Relaxed structures from a DFT study of the reaction MoI2* → MoI* + I* on Mo(110) precovered with 10.7 N per nm²

They can include metastable forms and reference structures, such as a clean host or a free molecule. Learned potentials proposed many of the starting structures, and made any amorphous part.

A slab (Mo64N12), relaxed in rev-vdW-DF2 with the first 32 atoms held:
76
Lattice="10.9074 0 0 -3.6358 10.2836 0 0 0 25" pbc="T T F"
Mo 0 0 6
Mo 2.727 0 6
Mo 5.454 0 6
Mo 8.181 0 6
Mo -0.909 2.571 6
Mo 1.818 2.571 6
Mo 4.545 2.571 6
Mo 7.272 2.571 6
Mo -1.818 5.142 6
Mo 0.909 5.142 6
Mo 3.636 5.142 6
Mo 6.363 5.142 6
Mo -2.727 7.713 6
Mo 0 7.713 6
Mo 2.727 7.713 6
Mo 5.454 7.713 6
Mo 0.909 1.285 8.226
Mo 3.636 1.285 8.226
Mo 6.363 1.285 8.226
Mo 9.089 1.285 8.226
Mo 0 3.856 8.226
Mo 2.727 3.856 8.226
Mo 5.454 3.856 8.226
Mo 8.181 3.856 8.226
Mo -0.909 6.427 8.226
Mo 1.818 6.427 8.226
Mo 4.545 6.427 8.226
Mo 7.272 6.427 8.226
Mo -1.818 8.998 8.226
Mo 0.909 8.998 8.226
Mo 3.636 8.998 8.226
Mo 6.363 8.998 8.226
Mo 0 0 10.391
Mo 2.727 0 10.391
Mo 5.453 0.001 10.391
Mo 8.181 0 10.391
Mo 1.79 2.558 10.481
Mo 4.516 2.559 10.481
Mo 7.244 2.558 10.48
Mo 9.97 2.559 10.481
Mo -1.819 5.143 10.53
Mo 0.909 5.142 10.53
Mo 3.635 5.143 10.53
Mo 6.362 5.142 10.53
Mo -2.699 7.726 10.48
Mo 0.027 7.726 10.481
Mo 2.754 7.726 10.48
Mo 5.481 7.725 10.481
Mo 0.847 1.164 12.636
Mo 3.574 1.164 12.636
Mo 6.3 1.164 12.635
Mo 9.027 1.163 12.636
Mo -1.757 9.121 12.636
Mo 0.97 9.121 12.636
Mo 3.696 9.12 12.635
Mo 6.424 9.121 12.636
N -1.819 5.142 12.692
N 0.909 5.142 12.692
N 3.634 5.143 12.693
N 6.364 5.142 12.693
Mo -0.444 3.632 12.834
Mo 2.284 3.632 12.832
Mo 5.01 3.634 12.834
Mo 7.738 3.632 12.832
Mo -0.466 6.652 12.834
Mo 2.26 6.653 12.832
Mo 4.988 6.652 12.835
Mo 7.714 6.653 12.832
N 0.95 2.632 13.875
N 3.677 2.632 13.875
N 6.402 2.632 13.874
N 9.13 2.632 13.875
N -1.859 7.653 13.874
N 0.868 7.653 13.875
N 3.595 7.652 13.874
N 6.321 7.653 13.875
